Relaxed structures: ScSi3 on amorphous ZrO2

The learned potential PET-MAD made the oxide and the electrode by melting and quenching. DFT then relaxed the atoms toward forces of 0.1 eV/Å.

A periodic stack of oxide and electrode (O84Sc18Si54Zr42), relaxed in r2SCAN:
198
Lattice="10.5 0 0 0 10.5 0 0 0 27.2017" pbc="T T T"
Zr 3.492 2.371 0.138
O 6.761 5.125 0.148
Zr 1.214 5.794 0.259
Zr 9.468 9.087 0.796
Zr 10.142 2.155 0.872
O 8.224 7.297 0.878
Zr 6.831 0.816 1.065
O 0.562 4.058 1.111
O 3.441 0.252 1.243
O 5.324 2.494 1.24
O 0.32 0.152 1.318
O 0.351 7.522 1.26
O 5.049 7.827 1.327
O 8.075 2.584 1.477
O 7.712 9.576 1.831
Zr 6.794 4.146 1.92
O 4.869 5.295 1.893
O 2.751 2.646 2.06
O 2.182 5.813 2.219
Zr 7.082 7.675 2.419
O 2.645 8.497 2.362
Zr 1.932 10.384 2.567
O 7.697 5.652 2.894
Zr 3.905 6.892 2.877
O 5.982 0.748 3.002
O 0.02 2.304 2.975
Zr 1.4 3.906 3.155
Zr 4.421 2.246 3.305
Zr 0.912 7.337 3.324
O 0.046 5.469 3.584
O 6.001 3.559 3.759
O 8.675 7.857 3.762
O 0.55 9.337 3.756
O 5.619 7.286 3.878
O 8.676 0.413 4.127
O 2.967 0.79 4.056
O 3.232 3.823 4.261
Zr 8.847 5.913 4.631
O 2.568 7.072 4.55
Zr 6.723 0.406 4.891
Zr 9.588 2.143 4.875
O 8.604 3.935 4.941
O 0.874 3.322 5.186
O 5.039 1.756 5.329
Zr 9.555 9.308 5.266
O 5.106 9.545 5.288
O 0.033 7.347 5.477
O 7.039 5.842 5.704
Zr 6.534 3.706 5.759
O 7.552 9.184 5.771
O 7.596 1.93 5.906
Zr 5.982 7.71 5.89
Zr 3.64 0.216 5.952
O 10.266 0.639 6.135
Zr 2.682 3.616 6.199
O 4.223 7.173 6.609
Zr 2.054 7.359 6.593
O 2.11 9.494 6.633
O 4.744 4.188 6.693
O 2.52 1.717 6.876
O 2.365 5.385 7.102
Sc 1.03 0.574 7.648
Sc 4.338 5.652 8.014
Si 9.156 8.512 8.241
Si 6.989 7.499 8.433
Si 5.013 0.348 8.497
Si 7.552 3.671 8.695
Si 0.187 6.774 9.102
Si 3.204 7.998 9.325
Si 0.907 2.975 9.501
Si 9.601 4.566 9.496
Si 6.899 1.454 9.584
Si 5.423 8.802 9.559
Si 8.919 10.391 9.725
Si 6.848 5.649 9.846
Si 3.042 10.406 9.941
Si 2.98 4.02 9.983
Si 0.61 0.631 10.359
Si 9.653 8.295 10.802
Si 2.98 6.247 10.914
Si 5.153 5.502 11.405
Sc 0.597 5.087 11.642
Si 7.849 7.027 11.59
Si 5.789 1.467 11.703
Sc 1.779 8.606 11.662
Si 0.036 2.463 11.798
Si 4.381 3.331 11.777
Sc 7.947 3.802 11.771
Si 6.21 8.773 11.792
Si 3.551 0.479 12.213
Sc 9.86 10.465 12.698
Si 7.173 0.075 13.071
Si 1.671 1.57 13.291
Si 4.475 8.312 13.313
Si 5.421 5.925 13.696
Si 7.767 6.253 13.813
Si 0.216 7.885 13.771
Si 1.726 3.892 14.028
Si 9.494 4.523 14.008
Sc 2.685 6.407 14.008
Si 4.19 3.817 14.082
Sc 2.682 9.817 14.648
Si 8.589 8.646 14.673
Si 5.514 10.267 14.734
Si 9.472 0.279 15.419
Si 7.894 3.51 15.445
Sc 5.755 7.646 15.857
Sc 0.147 2.637 15.966
Si 1.04 7.886 16.001
Sc 5.479 2.288 16.06
Sc 9.238 6.284 16.113
Si 1.998 4.783 16.368
Si 6.43 5.059 16.427
Si 3.134 7.035 16.618
Si 2.822 0.805 16.876
Si 8.211 1.704 16.854
Si 0.695 10.135 16.874
Si 6.35 10.178 16.994
Si 8.205 8.553 17.415
Si 4.025 9.274 17.44
Si 3.245 3.014 17.643
Si 0.251 4.655 18.138
Si 7.103 6.548 18.184
Sc 4.538 5.375 18.371
Si 9.972 2.153 18.641
Sc 8.038 4.042 18.6
Sc 0.778 7.539 18.649
Si 9.591 9.916 18.902
Sc 1.608 0.487 19.31
Sc 6.012 8.756 19.346
Sc 7.301 1.101 19.382
Si 1.738 3.287 19.456
Si 3.244 8.47 19.573
O 6.705 2.967 19.996
O 4.838 5.133 20.447
O 8.571 4.85 20.566
O 0.204 7.201 20.576
O 5.856 10.412 20.566
Zr 6.856 6.055 20.949
O 3.741 1.649 20.988
O 7.166 8.076 20.969
Zr 0.224 5.201 21.146
O 8.093 1.121 21.324
Zr 5.117 3.122 21.384
O 1.555 0.308 21.458
Zr 0.755 8.851 21.633
O 0.038 3.049 21.732
Zr 8.492 3.049 21.724
Zr 3.6 6.522 21.684
Zr 3.903 10.215 21.747
Zr 7.328 9.88 22.007
Zr 1.96 2.359 22.102
O 1.919 5.596 22.053
O 9.34 9.273 22.181
O 6.711 4.248 22.373
O 5.515 6.714 22.383
O 2.791 8.474 22.402
O 3.653 3.793 22.658
O 9.81 5.247 22.954
O 5.743 1.966 23.06
O 5.467 9.586 23.072
O 3.136 0.757 23.526
O 8.582 2.787 23.746
O 0.589 8.107 23.666
O 3.578 6.513 23.886
O 1.491 3.019 24.145
O 7.734 10.332 24.073
Zr 5.535 7.582 24.222
O 7.671 7.565 24.208
Zr 9.279 8.878 24.213
Zr 6.414 3.673 24.418
O 10.322 0.249 24.648
Zr 3.139 4.44 24.575
Zr 5.135 0.744 24.691
Zr 10.047 4.423 24.746
Zr 2.256 7.758 24.802
O 7.956 4.868 25.003
O 5.198 5.199 25.032
O 4.157 8.861 25.066
Zr 1.731 0.799 25.168
Zr 8.639 1.354 25.209
O 4.357 2.815 25.213
O 1.481 5.636 25.207
O 6.701 1.946 25.599
O 1.849 9.403 25.976
O 3.645 0.684 26.073
O 9.712 2.835 26.127
Zr 7.987 6.549 26.201
O 5.998 7.334 26.18
O 9.313 8.397 26.151
O 9.885 5.701 26.41
O 1.537 1.899 26.839
O 3.194 4.462 26.849
O 3.031 7.147 26.801
O 5.778 10.267 26.899
Zr 4.827 5.898 27.14
O 8.703 0.551 27.157
Zr 3.954 9.235 27.174

A periodic stack of oxide and electrode (O84Sc18Si54Zr42), relaxed in r2SCAN:
198
Lattice="10.5 0 0 0 10.5 0 0 0 27.3163" pbc="T T T"
O 8.737 7.132 0
O 3.797 8.769 0.013
Zr 4.84 10.497 0.039
Zr 2.656 3.349 0.41
O 6.651 9.563 0.442
Zr 7.817 0.903 0.491
Zr 7.226 5.707 0.495
O 3.536 1.522 0.746
Zr 9.793 3.355 0.809
O 1.036 4.688 1.039
O 3.236 6.472 1.173
O 0.465 7.196 1.503
Zr 2.421 8.494 1.48
Zr 9.457 8.712 1.537
O 0.692 2.198 1.657
O 6.017 1.108 1.759
O 8.144 2.63 1.804
O 8.933 5.054 1.762
O 0.809 9.653 2.132
O 3.697 3.609 2.244
O 6.224 5.102 2.17
O 8.858 0.106 2.28
O 3.886 9.918 2.308
Zr 4.337 1.689 2.708
O 8.26 7.681 2.685
Zr 0.282 5.649 2.922
Zr 3.971 5.557 2.94
Zr 0.394 0.882 3.116
Zr 7.637 4.246 3.33
O 2.85 7.753 3.351
O 6.454 9.604 3.645
O 2.327 1.387 3.654
Zr 7.511 0.848 3.766
O 5.164 6.935 3.806
O 6.312 2.748 3.871
O 2.057 5.321 3.931
O 9.369 1.927 4.037
Zr 4.559 9.008 4.103
O 9.606 4.575 4.192
O 0.063 7.086 4.322
O 4.628 0.838 4.627
Zr 7.576 8.085 4.553
O 4.347 4.53 4.807
O 7.435 5.833 4.848
O 8.667 9.813 4.887
Zr 1.938 7.371 5.173
O 0.578 0.236 5.322
O 3.007 9.328 5.406
Zr 2.592 0.878 5.563
O 7.47 1.536 5.729
O 5.878 8.121 5.753
O 1.141 2.761 5.874
Zr 5.438 6.098 5.863
Zr 9.651 2.192 6.023
Zr 5.645 2.392 5.983
Zr 2.565 4.254 5.979
Zr 9.452 5.777 5.99
O 3.384 6.407 6.264
O 8.77 7.682 6.277
O 0.963 5.612 6.384
O 3.597 2.449 6.457
Zr 9.878 9.458 6.53
O 6.105 4.277 6.641
O 0.939 8.157 6.721
O 8.898 3.892 6.761
O 9.383 0.813 7.454
Si 5.645 0.018 7.871
Sc 7.413 4.283 8.145
Sc 1.374 6.754 8.174
Si 2.773 4.49 8.905
Si 6.116 6.712 8.946
Si 6.264 2.024 8.987
Si 7.082 8.907 9.006
Si 9.477 5.911 9.05
Si 0.808 9.631 9.067
Sc 8.674 0.671 9.353
Si 9.375 8.22 9.596
Si 3.848 6.51 9.738
Si 4.404 10.094 9.858
Si 4.377 3.061 9.959
Si 0.717 4.484 10.223
Si 2.669 8.529 10.192
Si 7.554 5.503 10.597
Si 0.878 0.547 10.936
Si 3.127 1.286 10.863
Si 9.971 2.465 11.044
Si 6.627 10.332 11.036
Sc 7.292 2.703 11.705
Si 8.723 7.527 11.752
Si 3.63 5.958 12.027
Si 4.864 3.96 12.081
Si 1.391 5.396 12.303
Si 1.579 9.165 12.428
Sc 4.419 9.844 12.63
Si 7.096 8.841 12.84
Si 3.692 2.138 12.976
Sc 6.448 6.223 12.998
Si 0.12 7.343 13.145
Sc 9.48 10.42 13.089
Si 9.941 2.63 13.505
Si 1.749 3.33 13.571
Si 6.746 0.506 13.693
Si 8.322 4.49 13.825
Si 4.117 7.319 13.878
Si 6.074 3.691 14.264
Si 2.158 10.31 14.487
Sc 0.247 4.963 15.071
Sc 4.573 1.138 15.338
Si 4.722 5.493 15.285
Si 7.338 7.763 15.328
Sc 8.029 2.151 15.392
Si 2.87 8.329 15.618
Sc 0.181 8.739 15.618
Si 8.185 9.953 15.636
Si 2.75 4.153 15.775
Sc 0.904 1.788 16.093
Si 9.289 6.713 16.307
Sc 7.268 5.136 16.389
Si 1.653 6.55 16.923
Si 4.633 9.157 16.868
Si 5.943 2.704 17.181
Si 9.587 3.677 17.238
Si 5.354 6.945 17.222
Si 3.536 2.713 17.418
Si 7.2 0.615 17.549
Si 0.219 10.294 17.933
Si 9.222 1.549 18.194
Si 10.474 7.729 18.223
Sc 7.867 8.427 18.172
Si 3.455 6.324 18.487
Si 8.864 5.671 18.581
Sc 2.354 8.899 18.604
Sc 4.756 0.63 18.67
Si 2.122 1.324 18.717
Sc 1.565 4.141 18.669
Si 6.587 6.078 19.127
Sc 7.333 3.4 19.354
O 8.238 9.232 20.114
Si 10.162 2.108 20.263
O 4.924 10.184 20.424
O 1.326 5.27 20.466
Zr 10.246 9.003 20.591
O 2.013 8.75 20.751
O 6.169 2.96 21.048
O 8.856 3.146 20.958
Zr 9.946 5.066 20.999
Zr 2.783 6.64 21.078
O 10.152 0.743 21.302
O 9.74 7.058 21.305
Zr 6.678 9.603 21.299
Zr 3.433 9.868 21.873
O 4.183 7.788 22.049
O 3.457 4.902 22.069
Zr 4.553 3.237 22.239
O 7.468 0.58 22.402
O 3.446 1.46 22.408
O 7.05 7.971 22.377
Zr 7.548 3.387 22.626
O 8.737 5.133 22.776
O 10.049 8.977 22.897
O 1.723 6.772 23.017
O 5.208 9.812 23.007
O 6.021 4.606 23.165
Zr 9.42 0.36 23.284
Zr 8.839 7.142 23.278
O 2.244 9.912 23.54
O 0.812 3.928 23.592
O 5.952 2.373 23.808
Zr 5.412 7.707 23.811
O 8.747 2.36 23.893
Zr 2.371 5.04 23.93
O 3.603 3.344 24.189
Zr 6.268 0.438 24.396
O 0.478 1.089 24.356
Zr 2.592 1.408 24.386
Zr 1.53 8.222 24.509
O 7.325 7.124 24.674
O 8.108 10.017 24.696
O 4.678 5.882 24.773
O 3.475 7.94 24.83
O 10.162 7.156 24.892
Zr 10.287 2.957 25.083
Zr 5.457 4.028 25.208
O 5.76 9.109 25.35
O 4.035 0.682 25.436
O 2.013 5.82 25.771
O 1.7 2.656 26.014
Zr 7.572 8.554 26.211
O 6.384 1.216 26.335
O 9.907 4.542 26.335
O 6.999 4.341 26.42
Zr 3.912 6.786 26.548
O 1.375 8.178 26.637
O 9.26 2.007 26.733
O 4.113 4.341 26.784
Zr 0.28 6.385 26.83
O 5.918 6.963 27.075
O 9.039 9.743 27.161

A periodic stack of oxide and electrode (O84Sc18Si54Zr42), relaxed in r2SCAN:
198
Lattice="10.5 0 0 0 10.5 0 0 0 27.2134" pbc="T T T"
Zr 3.732 3.931 0.128
O 9.222 3.198 0.225
O 5.55 5.061 0.229
Zr 7.3 1.888 0.294
O 1.527 8.069 0.436
O 0.664 0.658 0.765
O 9.44 8.578 0.812
O 8.468 0.349 0.908
O 5.922 0.044 1.005
O 2.738 5.527 0.97
O 3.215 10.167 1.24
O 7.894 5.735 1.256
O 1.047 3.175 1.638
Zr 5.819 6.551 1.572
O 0.096 5.678 1.726
O 4.438 7.986 1.741
O 7.075 8.219 1.922
O 7.181 2.944 2.034
Zr 2.346 1.465 2.069
O 3.723 3.35 2.205
Zr 9.451 3.733 2.259
Zr 2.316 8.486 2.288
Zr 9.865 10.299 2.329
Zr 9.038 7.07 2.405
Zr 1.97 4.799 2.8
Zr 5.297 9.647 2.854
O 9.724 1.841 3.115
Zr 5.52 2.463 3.146
O 0.127 8.318 3.111
O 1.493 10.338 3.073
O 4.121 0.953 3.167
O 2.36 6.749 3.392
O 8.565 5.098 3.46
O 5.75 6.015 3.457
O 6.528 0.726 3.742
O 3.646 9.094 3.927
O 0.274 4.122 4.029
O 8.928 9.99 4.124
O 2.071 2.077 4.248
O 8.582 7.257 4.566
O 2.841 4.721 4.702
O 6.165 8.816 4.728
O 5.479 3.288 4.861
Zr 2.576 0.019 5.003
Zr 0.087 2.148 4.989
Zr 6.318 6.798 5.144
Zr 10.261 8.636 5.246
Zr 9.365 5.297 5.252
O 0.464 6.524 5.439
Zr 7.351 10.291 5.382
O 0.536 0.24 5.528
Zr 2.593 6.699 5.472
O 1.865 8.62 5.657
O 8.928 3.195 5.776
Zr 3.28 3.202 5.944
O 7.355 5.334 6.103
O 3.736 1.214 6.206
O 4.587 6.52 6.189
Zr 6.921 3.287 6.469
O 8.747 9.245 6.542
O 1.267 2.787 6.646
O 6.64 1.234 6.679
O 4.833 3.543 7.23
Sc 4.918 1.418 8.048
Sc 5.015 5.519 8.142
Si 2.073 5.303 8.205
Si 1.12 3.134 8.306
Si 0.251 6.796 8.431
Sc 8.793 8.669 8.43
Si 3.056 10.154 8.849
Si 6.242 7.964 8.922
Si 7.311 3.894 9.186
Si 1.241 8.752 9.212
Si 8.633 0.948 9.388
Si 9.531 3.135 9.359
Si 2.194 1.641 9.877
Si 3.979 3.114 10.172
Si 3.319 5.368 10.213
Si 7.274 6.24 10.233
Si 4.876 9.615 10.254
Si 10.193 9.971 10.442
Si 9.657 6.282 10.534
Si 7.173 2.136 10.96
Sc 7.431 9.636 11.184
Si 10.453 4.198 11.546
Sc 5.011 7.185 11.506
Sc 2.142 9.883 11.612
Si 10.13 8.197 11.929
Sc 9.835 1.635 12.059
Si 5.174 2.729 12.087
Si 2.066 5.404 12.181
Si 8.197 3.78 12.318
Sc 2.292 2.58 12.64
Si 5.788 4.875 12.901
Sc 8.053 6.352 13.043
Si 4.125 0.522 13.149
Si 1.635 7.497 13.103
Si 6.521 0.453 13.324
Si 3.712 8.561 13.523
Si 3.545 4.749 13.959
Si 6.855 8.652 13.95
Si 9.214 8.996 13.979
Si 1.016 0.502 14.108
Si 8.307 3.162 14.51
Si 10.342 6.872 14.538
Sc 5.445 2.648 14.74
Si 0.083 2.639 14.817
Sc 5.221 6.678 14.965
Si 2.989 1.105 15.367
Sc 8.417 0.598 15.482
Sc 1.932 8.829 15.639
Si 7.251 4.964 15.768
Sc 5.28 9.968 15.81
Si 2.667 5.877 15.965
Si 3.121 3.392 16.071
Sc 8.435 7.69 16.315
Si 0.61 6.647 16.778
Si 0.013 1.801 17.033
Si 5.27 3.978 17.11
Si 6.383 1.85 17.222
Si 3.903 7.454 17.345
Si 5.969 6.287 17.743
Si 10.086 9.982 17.709
Si 3.182 10.365 17.821
Si 2.126 2.193 18.036
Si 8.055 4.687 17.98
Si 7.554 9.66 17.978
Si 8.507 2.455 18.086
Si 5.433 0.134 18.525
Sc 2.907 4.825 18.521
Si 9.511 6.316 18.667
Sc 1.604 8.252 18.811
Si 7.486 7.568 19.022
Si 8.952 0.679 19.587
O 1.774 6.253 19.942
O 3.924 4.638 20.351
O 1.878 9.451 20.523
O 4.271 7.955 20.724
Zr 3.938 9.914 20.69
O 9.848 8.229 21.036
O 4.691 1.439 21.145
Sc 6.702 0.999 21.245
O 6.785 3.153 21.223
Zr 0.07 6.278 21.306
Zr 3.288 6.418 21.291
O 9.557 4.397 21.392
Zr 0.224 10.011 21.503
Zr 4.735 3.372 21.696
Zr 7.804 8.188 21.793
O 6.118 9.572 21.798
O 1.251 1.372 22.016
O 6.607 6.165 22.037
Zr 0.208 3.002 22.448
Zr 7.79 4.439 22.429
O 1.731 7.27 22.42
O 1.318 4.68 22.574
O 8.766 9.979 22.724
O 3.974 5.342 22.925
O 9.14 6.686 22.887
O 3.552 9.955 22.851
O 3.543 2.687 23.254
O 6.57 1.116 23.421
O 8.944 2.662 23.374
O 5.978 3.94 23.412
O 0.976 9.788 23.412
Zr 2.36 0.866 23.829
Zr 5.687 6.24 23.806
O 6.95 8.083 23.797
Zr 5.388 9.627 23.853
O 4.318 7.798 23.952
Zr 2.209 8.175 24.148
Zr 8.533 0.705 24.304
Zr 2.52 4.377 24.265
O 1.221 2.635 24.391
O 7.518 5.527 24.54
O 4.323 0.823 24.841
Zr 5.577 2.497 24.827
Zr 8.83 7.299 24.838
O 2.357 6.301 25.134
O 0.404 7.828 25.298
O 4.246 4.053 25.366
O 8.826 9.294 25.533
O 10.166 0.973 25.594
O 2.288 9.938 25.562
O 7.154 0.639 25.827
O 7.201 3.222 25.866
O 5.447 9.24 25.993
O 9.658 5.765 26.1
O 1.672 4.208 26.298
O 7.347 7.233 26.42
Zr 0.259 9.564 26.533
Zr 7.772 5.051 26.599
Zr 0.633 2.42 26.73
Zr 4.271 0.191 26.85
Zr 1.087 6.233 26.827
O 5.2 2.161 27.023
Zr 7.362 9.218 27.148
O 2.708 1.987 27.157

A periodic stack of oxide and electrode (O84Sc18Si54Zr42), relaxed in r2SCAN:
198
Lattice="10.5 0 0 0 10.5 0 0 0 26.9299" pbc="T T T"
Zr 3.405 9.662 0.007
O 5.938 4.022 0.078
Zr 7.551 5.47 0.106
Zr 7.043 8.886 0.074
O 8.527 3.3 0.206
O 7.905 0.202 0.318
Zr 6.739 2.078 0.357
Zr 4.083 6.096 0.452
O 2.073 6.237 0.563
O 10.295 1.481 0.969
O 0.496 3.952 1.223
O 8.118 7.498 1.211
O 2.491 0.316 1.335
O 3.737 8.094 1.3
O 10.437 9.252 1.329
O 5.177 1.653 1.653
O 3.35 4.339 1.704
O 0.082 6.697 1.858
O 5.988 9.242 1.944
O 7.971 4.87 2.072
O 5.391 6.285 2.129
Zr 9.267 3.182 2.22
O 7.583 2.04 2.325
Zr 0.858 0.367 2.441
Zr 1.526 5.322 2.413
Zr 3.858 2.67 2.772
Zr 9.387 8.009 2.871
Zr 6.658 0.339 3.05
Zr 4.636 8.051 3.136
O 8.457 9.887 3.238
O 2.178 1.71 3.541
Zr 6.684 5.434 3.489
O 10.079 1.714 3.572
O 2.84 6.737 3.558
O 10.345 4.341 3.674
O 5.201 3.922 3.854
O 0.445 9.508 4.015
O 7.974 6.935 4.091
O 5.043 1.342 4.221
O 2.45 4.148 4.282
O 5.926 9.318 4.446
O 0.05 6.918 4.489
O 3.361 9.194 4.528
Zr 0.83 2.862 4.788
O 5.382 6.709 4.75
O 7.666 4.194 4.863
O 7.507 1.2 5.015
Zr 1.731 7.965 5.032
Zr 9.262 0.18 5.073
Zr 3.788 5.383 5.25
Zr 6.165 2.792 5.396
Zr 9.363 5.543 5.497
Zr 4.661 10.376 5.722
Zr 6.976 7.965 5.909
O 8.635 8.991 5.862
O 0.07 1.396 6.089
O 2.63 6.569 6.201
O 10.35 3.974 6.251
O 4.887 4.163 6.469
O 7.758 6.223 6.625
O 5.123 1.602 6.788
O 5.791 9.306 6.944
Si 1.439 8.734 7.727
Sc 10.129 2.568 7.783
Si 0.009 6.775 8.149
Sc 4.685 3.058 8.219
Sc 7.589 5.981 8.614
Si 2.144 2.471 8.755
Si 8.286 0.708 8.872
Si 7.57 3.135 8.896
Si 4.884 6.831 8.85
Si 3.468 8.825 8.921
Si 8.792 8.544 8.956
Sc 6.241 9.366 8.985
Si 0.068 10.142 9.009
Si 0.784 4.652 9.214
Si 3.858 0.541 9.739
Si 6.078 1.445 10.084
Si 9.172 4.292 10.288
Sc 2.026 6.894 10.298
Si 2.673 3.89 10.606
Si 4.488 5.528 10.815
Si 8.182 9.947 10.913
Si 6.005 7.461 11.017
Sc 10.142 1.602 11.095
Si 8.187 6.398 11.331
Si 3.108 9.26 11.274
Si 0.619 9.513 11.273
Si 10.172 7.483 11.927
Sc 5.634 10.057 12.13
Si 5.859 2.313 12.327
Si 2.044 2.44 12.404
Si 9.188 3.723 12.719
Si 5.48 4.555 12.958
Si 1.45 6.29 13.03
Si 8.141 1.681 13.242
Sc 4.104 7.076 13.165
Si 7.62 5.333 13.386
Sc 9.027 9.618 13.479
Si 0.831 4.084 13.604
Si 4.138 1.293 13.67
Sc 2.034 9.999 13.695
Si 6.465 8.464 13.992
Si 10.467 7.607 14.513
Si 0.104 1.146 14.747
Si 4.188 4.734 14.918
Si 8.088 7.063 14.893
Sc 6.224 2.518 15.073
Si 5.338 10.215 15.133
Sc 2.436 2.612 15.325
Si 8.443 0.891 15.711
Sc 9.52 3.514 15.652
Sc 1.86 5.987 15.764
Si 3.632 8.707 15.78
Si 1.931 0.086 16.335
Si 4.733 6.635 16.286
Si 7.027 6.573 16.947
Si 9.979 7.122 17.059
Si 0.424 1.665 17.238
Si 7.317 4.221 17.151
Si 5.666 0.803 17.319
Si 5.285 3.137 17.54
Si 1.343 3.813 17.48
Si 2.774 9.169 18.095
Si 7.795 10.45 18.117
Si 10.092 5.134 18.322
Sc 10.489 9.64 18.279
Si 3.487 6.377 18.377
Sc 3.064 1.417 18.516
Si 8.074 8.147 18.616
Si 3.422 4.024 18.696
Si 1.306 7.223 18.699
Sc 8.966 2.592 18.878
Sc 5.404 8.946 18.926
O 7.311 5.592 20.289
O 0.227 10.045 20.279
O 7.447 2.292 20.363
O 10.391 2.852 20.399
O 2.627 1.305 20.533
O 5.333 7.825 20.64
O 5.409 10.433 20.569
Zr 7.367 0.298 20.93
O 4.787 4.472 21.076
Zr 6.788 3.977 21.221
Zr 0.062 4.742 21.226
O 9.684 6.601 21.169
Zr 7.333 7.238 21.294
Zr 0.28 8.274 21.286
Zr 4.011 6.468 21.389
Zr 0.566 1.198 21.484
Zr 3.293 3.112 21.539
O 2.222 5.014 21.522
O 2.394 8.343 21.568
O 8.399 9.07 21.649
Zr 3.613 10.125 21.588
O 9.178 1.114 22.144
O 8.643 4.194 22.287
O 1.498 2.699 22.611
O 5.733 6.391 22.635
O 1.792 0.081 22.847
O 4.081 1.342 22.752
O 6.909 0.322 23.044
O 6.397 3.165 23.067
O 0.312 5.276 23.23
O 3.321 6.835 23.333
O 0.089 8.635 23.3
O 4.435 9.171 23.26
O 8.116 7.131 23.362
O 3.675 3.815 23.491
Zr 8.177 2.103 23.661
Zr 8.522 9.191 23.785
Zr 2.172 5.225 24.007
Zr 8.936 5.415 24.052
Zr 2.167 8.658 24.106
Zr 2.465 1.838 24.342
Zr 5.284 0.306 24.453
Zr 5.222 7.285 24.47
O 9.016 0.445 24.726
O 9.41 3.331 24.656
Zr 5.375 3.75 24.809
O 6.613 8.924 24.814
O 7.131 5.02 24.969
O 1.334 6.846 25.023
O 3.143 10.437 24.993
O 6.743 1.922 25.225
O 4.272 2.103 25.341
O 1.745 3.73 25.343
O 4.245 5.447 25.384
O 0.837 1.343 25.555
O 3.704 8.006 25.611
O 9.097 8.597 25.863
O 9.441 5.796 26.099
O 1.262 9.137 26.074
Zr 0.09 3.089 26.318
O 6.064 6.957 26.5
O 5.304 10.263 26.492
Zr 10.017 10.419 26.459
Zr 0.328 7.32 26.765
